Relaxed surfaces of AcLi2Cu9 (R-3m)

Miller indices refer to the conventional cell with roughly a = 5.1 Å, c = 23.9 Å. A slab's termination, or an adsorbate's site, needn't be the most stable one. Unless it was free, the lattice is the bulk crystal's, which may come from another functional.

A (02-21) slab (8 Ac, 72 Cu and 16 Li atoms), relaxed in r2SCAN:
96
Lattice="10.2018 0 0 -2.5504 15.965 0 0 0 24.5973" pbc="T T F"
Cu -0.003 11.812 8.347
Cu 0 15.838 8.344
Cu 5.1 15.822 8.357
Ac 2.519 7.871 8.744
Ac 7.683 7.881 8.739
Li 2.557 4.118 8.882
Li 7.646 4.13 8.885
Cu 0 5.723 8.962
Cu 5.105 5.753 8.951
Cu -1.249 13.739 8.955
Cu 1.248 13.737 8.952
Cu 3.886 13.713 9.002
Cu 6.316 13.715 9.004
Cu 1.312 1.789 9.34
Cu 3.793 1.788 9.339
Cu 6.417 1.793 9.342
Cu 8.881 1.794 9.344
Cu 5.101 9.92 9.33
Cu 2.564 15.714 9.254
Cu 7.638 15.718 9.255
Cu -0.001 9.77 9.357
Li 2.49 11.399 9.528
Li 7.71 11.402 9.531
Cu 0.003 3.641 10.182
Cu 5.1 3.651 10.164
Cu -0.004 7.631 10.441
Cu 5.106 7.704 10.38
Cu 1.313 5.525 10.986
Cu 3.802 5.546 10.972
Cu 6.401 5.542 10.977
Cu 8.891 5.521 10.992
Li 0 12.011 10.965
Li 5.1 12.034 10.971
Cu 2.559 13.574 11.046
Cu 7.644 13.578 11.049
Ac 5.099 15.548 11.195
Ac 0 15.571 11.178
Cu 3.789 9.61 11.331
Cu 6.414 9.612 11.334
Cu -0.01 1.558 11.443
Cu 5.108 1.563 11.44
Cu -1.296 9.577 11.392
Cu 1.296 9.577 11.389
Li 2.558 3.141 11.563
Li 7.646 3.132 11.571
Cu 2.558 7.495 11.713
Cu 7.644 7.494 11.708
Cu 2.54 11.463 12.298
Cu 7.662 11.466 12.3
Cu 2.558 15.435 12.889
Cu 7.643 15.434 12.884
Li -0.008 3.823 13.034
Li 5.106 3.832 13.026
Cu 2.56 5.406 13.154
Cu 7.645 5.401 13.157
Cu -1.296 13.352 13.208
Cu 1.296 13.352 13.206
Cu 3.788 13.317 13.263
Cu 6.413 13.319 13.266
Ac 0 7.358 13.419
Ac 5.103 7.381 13.402
Cu 2.558 9.351 13.549
Cu 1.237 1.439 13.611
Cu 3.861 1.443 13.606
Cu 6.351 1.422 13.621
Cu 8.95 1.418 13.625
Cu 7.643 9.354 13.551
Li 0 10.918 13.632
Li 5.101 10.895 13.626
Cu 5.096 15.225 14.217
Cu 0.004 15.298 14.156
Cu 2.547 3.323 14.415
Cu 7.652 3.313 14.433
Li 2.492 11.527 15.066
Li 7.711 11.53 15.069
Cu 0.001 13.158 15.241
Cu 1.239 5.175 15.257
Cu 3.871 5.17 15.253
Cu 6.335 5.171 15.256
Cu 8.959 5.176 15.258
Cu 2.564 7.211 15.343
Cu 7.638 7.215 15.344
Cu 5.101 13.009 15.267
Cu 2.55 1.241 15.635
Cu 7.648 1.211 15.646
Cu -1.248 9.192 15.645
Cu 1.249 9.19 15.643
Cu 3.886 9.213 15.594
Cu 6.315 9.216 15.595
Li -0.006 2.846 15.716
Li 5.107 2.834 15.712
Ac 2.519 15.048 15.858
Ac 7.683 15.058 15.853
Cu 5.102 7.107 16.24
Cu 0 7.091 16.253
Cu 0.003 11.117 16.251

A (02-21) slab with H added as an adsorbate (8 Ac, 72 Cu, 1 H and 16 Li atoms), relaxed in r2SCAN with the first 49 atoms held:
97
Lattice="10.2018 0 0 -2.5504 15.965 0 0 0 24.5973" pbc="T T F"
Cu -0.003 11.812 7.097
Cu 0 15.838 7.094
Cu 5.1 15.822 7.107
Ac 2.519 7.871 7.494
Ac 7.683 7.881 7.489
Li 2.557 4.118 7.632
Li 7.646 4.13 7.635
Cu 0 5.723 7.712
Cu 5.105 5.753 7.701
Cu -1.249 13.739 7.705
Cu 1.248 13.737 7.702
Cu 3.886 13.713 7.752
Cu 6.316 13.715 7.754
Cu 2.564 15.714 8.004
Cu 7.638 15.718 8.005
Cu 1.312 1.789 8.09
Cu 3.793 1.788 8.089
Cu 6.417 1.793 8.092
Cu 8.881 1.794 8.094
Cu -0.001 9.77 8.107
Cu 5.101 9.92 8.08
Li 2.49 11.399 8.278
Li 7.71 11.402 8.281
Cu 0.003 3.641 8.932
Cu 5.1 3.651 8.914
Cu 5.106 7.704 9.13
Cu -0.004 7.631 9.191
Cu 1.313 5.525 9.736
Cu 3.802 5.546 9.722
Cu 6.401 5.542 9.727
Cu 8.891 5.521 9.742
Li 0 12.011 9.715
Li 5.1 12.034 9.721
Cu 2.559 13.574 9.796
Cu 7.644 13.578 9.799
Ac 5.099 15.548 9.945
Ac 0 15.571 9.928
Cu -1.296 9.577 10.142
Cu 1.296 9.577 10.139
Cu 3.789 9.61 10.081
Cu 6.414 9.612 10.084
Cu -0.01 1.558 10.193
Cu 5.108 1.563 10.19
Li 2.558 3.141 10.313
Li 7.646 3.132 10.321
Cu 2.558 7.495 10.463
Cu 7.644 7.494 10.458
Cu 2.54 11.463 11.048
Cu 7.662 11.466 11.05
Cu 2.564 15.43 11.644
Cu 7.637 15.43 11.639
Li -0.007 3.824 11.777
Li 5.114 3.834 11.77
Cu 2.562 5.388 11.899
Cu 7.645 5.395 11.902
Cu -1.305 13.343 11.944
Cu 1.305 13.339 11.939
Cu 3.794 13.321 12.024
Cu 6.408 13.324 12.025
Ac 0.003 7.353 12.172
Ac 5.103 7.384 12.157
Cu 2.562 9.356 12.301
Cu 7.647 9.36 12.304
Cu 1.241 1.434 12.375
Cu 3.862 1.438 12.373
Cu 6.352 1.414 12.381
Cu 8.954 1.409 12.389
Li 0.002 10.899 12.378
Li 5.102 10.899 12.385
Cu 0.006 15.279 12.811
Cu 5.094 15.222 13.004
Cu 2.552 3.307 13.179
Cu 7.655 3.313 13.187
Li 2.495 11.553 13.832
Li 7.717 11.554 13.834
Cu 0.004 13.138 13.95
Cu 1.244 5.176 14.003
Cu 3.871 5.171 14.003
Cu 6.341 5.183 14.006
Cu 8.957 5.186 14.009
Cu 5.102 13.032 14.037
Cu 2.565 7.213 14.108
Cu 7.642 7.227 14.117
Cu 3.886 9.22 14.346
Cu 2.554 1.213 14.423
Cu 7.65 1.212 14.407
Li 5.132 2.862 14.449
Cu -1.241 9.204 14.394
Cu 1.253 9.199 14.393
Cu 6.317 9.226 14.35
Li -0.029 2.874 14.456
Ac 2.432 15.108 14.631
Ac 7.773 15.116 14.625
Cu 0.003 7.096 15.008
Cu 5.101 7.112 14.999
Cu 0.01 11.128 15.011
H 2.542 0.255 15.673

A (02-21) slab with H added as an adsorbate (8 Ac, 72 Cu, 1 H and 16 Li atoms), relaxed in r2SCAN with the first 49 atoms held:
97
Lattice="10.2018 0 0 -2.5504 15.965 0 0 0 24.5973" pbc="T T F"
Cu -0.003 11.812 7.097
Cu 0 15.838 7.094
Cu 5.1 15.822 7.107
Ac 2.519 7.871 7.494
Ac 7.683 7.881 7.489
Li 2.557 4.118 7.632
Li 7.646 4.13 7.635
Cu 0 5.723 7.712
Cu 5.105 5.753 7.701
Cu -1.249 13.739 7.705
Cu 1.248 13.737 7.702
Cu 3.886 13.713 7.752
Cu 6.316 13.715 7.754
Cu 2.564 15.714 8.004
Cu 7.638 15.718 8.005
Cu 1.312 1.789 8.09
Cu 3.793 1.788 8.089
Cu 6.417 1.793 8.092
Cu 8.881 1.794 8.094
Cu -0.001 9.77 8.107
Cu 5.101 9.92 8.08
Li 2.49 11.399 8.278
Li 7.71 11.402 8.281
Cu 0.003 3.641 8.932
Cu 5.1 3.651 8.914
Cu 5.106 7.704 9.13
Cu -0.004 7.631 9.191
Cu 1.313 5.525 9.736
Cu 3.802 5.546 9.722
Cu 6.401 5.542 9.727
Cu 8.891 5.521 9.742
Li 0 12.011 9.715
Li 5.1 12.034 9.721
Cu 2.559 13.574 9.796
Cu 7.644 13.578 9.799
Ac 5.099 15.548 9.945
Ac 0 15.571 9.928
Cu -1.296 9.577 10.142
Cu 1.296 9.577 10.139
Cu 3.789 9.61 10.081
Cu 6.414 9.612 10.084
Cu -0.01 1.558 10.193
Cu 5.108 1.563 10.19
Li 2.558 3.141 10.313
Li 7.646 3.132 10.321
Cu 2.558 7.495 10.463
Cu 7.644 7.494 10.458
Cu 2.54 11.463 11.048
Cu 7.662 11.466 11.05
Cu 2.559 15.435 11.638
Cu 7.641 15.433 11.627
Li -0.004 3.821 11.787
Li 5.109 3.829 11.778
Cu 2.561 5.406 11.904
Cu 7.646 5.399 11.904
Cu -1.298 13.343 11.996
Cu 1.293 13.342 11.975
Cu 3.783 13.319 12.018
Cu 6.412 13.321 12.018
Ac 0.002 7.364 12.172
Ac 5.104 7.378 12.157
Cu 2.569 9.347 12.295
Cu 7.638 9.348 12.299
Cu 1.24 1.432 12.362
Cu 3.859 1.439 12.356
Cu 6.35 1.426 12.371
Cu 8.954 1.417 12.379
Li -0.002 10.912 12.362
Li 5.099 10.893 12.364
Cu 0.002 15.296 12.909
Cu 5.09 15.228 12.964
Cu 2.549 3.321 13.169
Cu 7.658 3.316 13.187
Li 2.542 11.517 13.796
Li 7.666 11.523 13.796
Cu 1.24 5.179 14.006
Cu 3.874 5.167 14.004
Cu 6.339 5.177 14.008
Cu 8.961 5.183 14.01
Cu 5.096 13.016 14.018
Cu 0.006 13.183 14.029
Cu 2.564 7.211 14.103
Cu 7.65 7.226 14.101
Cu 3.886 9.21 14.348
Cu 2.557 1.24 14.39
Cu 7.647 1.214 14.398
Cu -1.239 9.217 14.383
Cu 1.252 9.2 14.379
Cu 6.315 9.215 14.352
Li 5.103 2.828 14.477
Li -0.005 2.851 14.479
Ac 2.53 15.057 14.617
Ac 7.66 15.085 14.605
Cu -0.001 7.097 15.009
Cu 5.099 7.105 15
Cu 0.023 11.118 15.032
H 0.201 12.712 15.56

A (02-21) slab with S added as an adsorbate (8 Ac, 72 Cu, 16 Li and 1 S atoms), relaxed in r2SCAN with the first 49 atoms held:
97
Lattice="10.2018 0 0 -2.5504 15.965 0 0 0 24.5973" pbc="T T F"
Cu -0.003 11.812 7.097
Cu 0 15.838 7.094
Cu 5.1 15.822 7.107
Ac 2.519 7.871 7.494
Ac 7.683 7.881 7.489
Li 2.557 4.118 7.632
Li 7.646 4.13 7.635
Cu 0 5.723 7.712
Cu 5.105 5.753 7.701
Cu -1.249 13.739 7.705
Cu 1.248 13.737 7.702
Cu 3.886 13.713 7.752
Cu 6.316 13.715 7.754
Cu 2.564 15.714 8.004
Cu 7.638 15.718 8.005
Cu 1.312 1.789 8.09
Cu 3.793 1.788 8.089
Cu 6.417 1.793 8.092
Cu 8.881 1.794 8.094
Cu -0.001 9.77 8.107
Cu 5.101 9.92 8.08
Li 2.49 11.399 8.278
Li 7.71 11.402 8.281
Cu 0.003 3.641 8.932
Cu 5.1 3.651 8.914
Cu 5.106 7.704 9.13
Cu -0.004 7.631 9.191
Cu 1.313 5.525 9.736
Cu 3.802 5.546 9.722
Cu 6.401 5.542 9.727
Cu 8.891 5.521 9.742
Li 0 12.011 9.715
Li 5.1 12.034 9.721
Cu 2.559 13.574 9.796
Cu 7.644 13.578 9.799
Ac 5.099 15.548 9.945
Ac 0 15.571 9.928
Cu -1.296 9.577 10.142
Cu 1.296 9.577 10.139
Cu 3.789 9.61 10.081
Cu 6.414 9.612 10.084
Cu -0.01 1.558 10.193
Cu 5.108 1.563 10.19
Li 2.558 3.141 10.313
Li 7.646 3.132 10.321
Cu 2.558 7.495 10.463
Cu 7.644 7.494 10.458
Cu 2.54 11.463 11.048
Cu 7.662 11.466 11.05
Cu 2.575 15.435 11.663
Cu 7.624 15.435 11.654
Li -0.002 3.828 11.779
Li 5.106 3.843 11.771
Cu 7.643 5.345 11.906
Cu 2.563 5.416 11.902
Cu 1.304 13.35 11.941
Cu -1.303 13.355 11.943
Cu 3.788 13.307 12.071
Cu 6.412 13.308 12.071
Ac -0.009 7.343 12.172
Ac 5.114 7.388 12.16
Cu 1.239 1.444 12.35
Cu 3.864 1.448 12.346
Cu 2.562 9.349 12.3
Cu 7.648 9.357 12.305
Cu 6.345 1.435 12.401
Cu 8.959 1.43 12.404
Li 0.003 10.894 12.379
Li 5.099 10.965 12.485
Cu 5.096 15.296 12.817
Cu 0.005 15.296 12.859
Cu 2.554 3.331 13.154
Cu 7.656 3.264 13.263
Li 2.487 11.531 13.819
Li 7.717 11.534 13.826
Cu 0.001 13.116 13.946
Cu 1.241 5.172 14.009
Cu 3.872 5.169 14.005
Cu 6.339 5.16 14.01
Cu 8.961 5.16 14.013
Cu 2.559 7.204 14.093
Cu 7.648 7.198 14.131
Cu 5.099 13.298 14.141
Cu 2.556 1.25 14.371
Cu -1.249 9.19 14.394
Cu 1.247 9.187 14.388
Cu 3.887 9.192 14.351
Cu 6.324 9.195 14.361
Cu 7.65 1.113 14.471
Li 0.01 2.841 14.472
Li 5.087 2.83 14.471
Ac 2.41 15.037 14.686
Ac 7.79 15.048 14.676
Cu -0.006 7.083 15.009
Cu 5.105 7.09 15.002
Cu 0.001 11.112 15.017
S 5.1 15.131 15.784

A (02-21) slab with S added as an adsorbate (8 Ac, 72 Cu, 16 Li and 1 S atoms), relaxed in r2SCAN with the first 49 atoms held:
97
Lattice="10.2018 0 0 -2.5504 15.965 0 0 0 24.5973" pbc="T T F"
Cu -0.003 11.812 7.097
Cu 0 15.838 7.094
Cu 5.1 15.822 7.107
Ac 2.519 7.871 7.494
Ac 7.683 7.881 7.489
Li 2.557 4.118 7.632
Li 7.646 4.13 7.635
Cu 0 5.723 7.712
Cu 5.105 5.753 7.701
Cu -1.249 13.739 7.705
Cu 1.248 13.737 7.702
Cu 3.886 13.713 7.752
Cu 6.316 13.715 7.754
Cu 2.564 15.714 8.004
Cu 7.638 15.718 8.005
Cu 1.312 1.789 8.09
Cu 3.793 1.788 8.089
Cu 6.417 1.793 8.092
Cu 8.881 1.794 8.094
Cu -0.001 9.77 8.107
Cu 5.101 9.92 8.08
Li 2.49 11.399 8.278
Li 7.71 11.402 8.281
Cu 0.003 3.641 8.932
Cu 5.1 3.651 8.914
Cu 5.106 7.704 9.13
Cu -0.004 7.631 9.191
Cu 1.313 5.525 9.736
Cu 3.802 5.546 9.722
Cu 6.401 5.542 9.727
Cu 8.891 5.521 9.742
Li 0 12.011 9.715
Li 5.1 12.034 9.721
Cu 2.559 13.574 9.796
Cu 7.644 13.578 9.799
Ac 5.099 15.548 9.945
Ac 0 15.571 9.928
Cu -1.296 9.577 10.142
Cu 1.296 9.577 10.139
Cu 3.789 9.61 10.081
Cu 6.414 9.612 10.084
Cu -0.01 1.558 10.193
Cu 5.108 1.563 10.19
Li 2.558 3.141 10.313
Li 7.646 3.132 10.321
Cu 2.558 7.495 10.463
Cu 7.644 7.494 10.458
Cu 2.54 11.463 11.048
Cu 7.662 11.466 11.05
Cu 7.661 15.449 11.624
Cu 2.535 15.451 11.623
Li -0.012 3.82 11.786
Li 5.114 3.83 11.773
Cu 2.559 5.415 11.9
Cu 7.641 5.401 11.9
Cu 1.31 13.346 11.976
Cu -1.313 13.352 11.98
Cu 3.795 13.351 11.967
Cu 6.402 13.352 11.966
Ac 5.103 7.38 12.148
Ac -0.001 7.358 12.176
Cu 2.549 9.337 12.302
Cu 7.656 9.338 12.303
Cu 6.357 1.412 12.369
Cu 8.938 1.406 12.367
Cu 1.239 1.451 12.358
Cu 3.862 1.457 12.358
Li -0.002 10.931 12.421
Li 5.099 10.918 12.362
Cu 0 15.3 12.892
Cu 5.097 15.215 13.013
Cu 2.545 3.332 13.165
Cu 7.661 3.31 13.172
Li 2.62 11.51 13.892
Li 7.58 11.516 13.896
Cu 1.241 5.191 14.001
Cu 3.87 5.162 13.994
Cu 6.34 5.157 13.997
Cu 8.953 5.183 14.005
Cu 5.102 13.018 13.989
Cu 0.003 13.157 13.995
Cu 2.593 7.223 14.083
Cu 7.609 7.222 14.1
Cu 2.554 1.25 14.382
Cu 7.647 1.221 14.403
Cu -1.24 9.184 14.393
Cu 1.238 9.181 14.393
Cu 3.831 9.226 14.45
Li 5.103 2.843 14.476
Li -0.007 2.857 14.476
Cu 6.375 9.231 14.45
Ac 2.496 15.085 14.597
Ac 7.703 15.094 14.593
S 5.1 11.045 14.934
Cu -0.009 7.085 15.014
Cu 5.104 7.078 14.98
Cu 0 11.114 15

A (02-21) slab with S added as an adsorbate (8 Ac, 72 Cu, 16 Li and 1 S atoms), relaxed in r2SCAN with the first 49 atoms held:
97
Lattice="10.2018 0 0 -2.5504 15.965 0 0 0 24.5973" pbc="T T F"
Cu -0.003 11.812 7.097
Cu 0 15.838 7.094
Cu 5.1 15.822 7.107
Ac 2.519 7.871 7.494
Ac 7.683 7.881 7.489
Li 2.557 4.118 7.632
Li 7.646 4.13 7.635
Cu 0 5.723 7.712
Cu 5.105 5.753 7.701
Cu -1.249 13.739 7.705
Cu 1.248 13.737 7.702
Cu 3.886 13.713 7.752
Cu 6.316 13.715 7.754
Cu 2.564 15.714 8.004
Cu 7.638 15.718 8.005
Cu 1.312 1.789 8.09
Cu 3.793 1.788 8.089
Cu 6.417 1.793 8.092
Cu 8.881 1.794 8.094
Cu -0.001 9.77 8.107
Cu 5.101 9.92 8.08
Li 2.49 11.399 8.278
Li 7.71 11.402 8.281
Cu 0.003 3.641 8.932
Cu 5.1 3.651 8.914
Cu 5.106 7.704 9.13
Cu -0.004 7.631 9.191
Cu 1.313 5.525 9.736
Cu 3.802 5.546 9.722
Cu 6.401 5.542 9.727
Cu 8.891 5.521 9.742
Li 0 12.011 9.715
Li 5.1 12.034 9.721
Cu 2.559 13.574 9.796
Cu 7.644 13.578 9.799
Ac 5.099 15.548 9.945
Ac 0 15.571 9.928
Cu -1.296 9.577 10.142
Cu 1.296 9.577 10.139
Cu 3.789 9.61 10.081
Cu 6.414 9.612 10.084
Cu -0.01 1.558 10.193
Cu 5.108 1.563 10.19
Li 2.558 3.141 10.313
Li 7.646 3.132 10.321
Cu 2.558 7.495 10.463
Cu 7.644 7.494 10.458
Cu 2.54 11.463 11.048
Cu 7.662 11.466 11.05
Cu 2.552 15.435 11.672
Cu 7.648 15.435 11.666
Li -0.019 3.828 11.773
Li 5.123 3.837 11.768
Cu 2.561 5.412 11.893
Cu 7.644 5.39 11.902
Cu 3.801 13.317 12.009
Cu 6.401 13.32 12.013
Cu -1.316 13.357 11.969
Cu 1.315 13.353 11.962
Ac -0.001 7.351 12.172
Ac 5.106 7.378 12.156
Cu 2.561 9.347 12.295
Cu 7.647 9.354 12.3
Cu 1.241 1.448 12.356
Cu 6.347 1.413 12.384
Cu 8.955 1.405 12.393
Cu 3.858 1.452 12.35
Li 0.001 10.902 12.383
Li 5.102 10.884 12.372
Cu 0.002 15.307 12.837
Cu 5.094 15.21 12.991
Cu 2.55 3.331 13.122
Cu 7.653 3.305 13.185
Li 2.482 11.52 13.811
Li 7.725 11.523 13.816
Cu 0.004 13.1 13.94
Cu 1.24 5.168 13.999
Cu 3.874 5.158 13.997
Cu 6.339 5.168 14.008
Cu 8.956 5.169 14.01
Cu 5.101 12.985 14.019
Cu 2.572 7.198 14.098
Cu 7.637 7.205 14.124
Cu 3.885 9.21 14.342
Cu 6.317 9.211 14.346
Cu 7.645 1.197 14.401
Cu 2.555 1.311 14.403
Cu -1.248 9.177 14.391
Cu 1.256 9.173 14.389
Li -0.025 2.844 14.46
Li 5.129 2.828 14.455
Ac 2.456 15.005 14.728
Ac 7.745 15.027 14.722
Cu -0.002 7.077 15.009
Cu 5.096 7.098 14.997
Cu 0.009 11.089 15.002
S 0.004 15.862 16.072
